Relaxed point defects in Sr6YGaB6O18 (R-3)

Each is one defect in a periodic cell, named by the atoms that it adds and removes. Nearby atoms may have rearranged, and its site needn't be the most stable one. Unless it was free, the lattice is the bulk crystal's, which may come from another functional.

One O vacancy (B24Ga4O71Sr24Y4), relaxed in r2SCANh:
127
Lattice="6.0873 10.5436 0 -12.1747 0 0 6.0873 3.5145 12.1527" pbc="T T T"
Y 6.078 10.542 0.009
Sr 2.331 9.082 0.238
Sr 0.614 3.958 0.329
Sr -2.963 8.036 0.256
O -1.22 5.844 0.517
O 1.626 6.576 0.495
O -0.425 8.675 0.481
B -5.642 1.516 0.846
B -8.076 4.127 0.838
B -4.553 4.948 0.836
O -4.61 0.75 1.293
O -9.242 3.593 1.294
O -4.446 6.216 1.308
O 4.285 10.203 1.339
O -4.902 9.204 1.37
O 0.584 1.657 1.497
Ga -0.003 7.044 1.521
O -6.685 1.856 1.684
O -4.285 3.86 1.657
O -7.273 4.884 1.668
O 4.427 7.858 1.744
O -2.922 10.485 1.739
O -1.452 2.67 2.147
B 4.534 9.137 2.186
B -4.095 9.968 2.193
B -0.422 1.844 2.415
O 0.426 5.413 2.544
O -1.631 7.518 2.549
O 1.217 8.233 2.538
Sr -2.363 5.006 2.83
Sr 2.959 6.05 2.787
Sr -0.618 10.103 2.78
Y -6.064 3.574 3.05
Sr -3.071 1.003 3.282
Sr -9.68 2.075 3.284
Sr -5.495 7.551 3.347
O 4.834 9.399 3.51
O -4.467 10.126 3.518
B 0.481 5.031 3.871
B -1.993 7.662 3.879
B 1.505 8.481 3.87
Ga 5.981 10.926 4.172
O 1.506 4.256 4.315
O -3.152 7.118 4.331
O 1.574 9.764 4.316
O -4.901 2.218 4.438
O -7.81 3.225 4.435
O -5.508 5.259 4.432
O -0.56 5.388 4.708
O 1.78 7.42 4.708
O -1.202 8.431 4.709
O -2.943 3.532 4.834
O 4.537 6.269 4.786
O -1.666 11.413 4.781
B -7.594 2.134 5.258
B -4.097 2.972 5.277
B -6.577 5.561 5.255
O 4.426 11.174 5.473
O 7.236 11.826 5.494
O 6.478 8.709 5.596
Sr 3.839 8.534 5.787
Sr -3.237 9.56 5.79
Sr -0.621 3.186 5.886
Y 0.003 7.098 6.082
Sr 3.115 4.578 6.334
Sr 0.593 11.015 6.334
Sr -3.764 5.633 6.361
O -7.303 2.35 6.589
O -4.46 3.095 6.605
O -6.518 5.191 6.589
B 4.098 11.221 6.822
B 7.55 12.029 6.831
B 6.557 8.449 6.923
O 1.594 2.752 7.321
O 2.956 10.635 7.28
O 1.156 5.708 7.46
O -1.75 6.704 7.457
O -4.555 7.783 7.472
O 0.568 8.781 7.473
Ga -6.098 3.543 7.613
O 7.811 10.945 7.651
O 4.906 11.93 7.694
O 3.145 6.973 7.831
O 5.497 8.826 7.758
O -1.55 9.816 7.839
O -1.652 4.354 7.855
B -1.513 5.635 8.293
B 1.979 6.448 8.289
B -0.499 9.089 8.299
O 4.441 3.985 8.635
O 0.416 12.429 8.622
O -4.894 4.729 8.65
Sr 9.789 12.009 8.833
Sr 5.478 6.603 8.897
Sr 2.951 13.059 8.852
Y 6.08 10.541 9.066
Sr 2.363 9.104 9.342
Sr 0.591 3.975 9.375
Sr -2.967 8.053 9.393
O -1.214 5.869 9.623
O 1.632 6.586 9.624
O -0.433 8.704 9.627
B 0.47 12.044 9.948
B 4.082 4.125 9.962
B -4.585 4.944 9.979
O 2.906 3.61 10.41
O 1.514 11.295 10.398
O -4.453 6.207 10.466
O 7.241 9.197 10.49
O 4.335 10.168 10.487
O 6.659 12.242 10.467
Ga -0.004 7.058 10.636
O -4.333 3.854 10.793
O 4.89 4.871 10.805
O -0.585 12.368 10.783
O 4.446 7.816 10.924
O 9.219 10.483 10.85
O 4.564 13.314 10.851
B 4.576 9.106 11.34
B 8.054 9.95 11.313
B 5.605 12.564 11.302
O 0.402 5.408 11.669
O -1.636 7.503 11.664
O 1.221 8.229 11.662
Sr -2.351 4.981 11.879
Sr 2.925 6.009 11.892
Sr -0.607 10.11 11.905
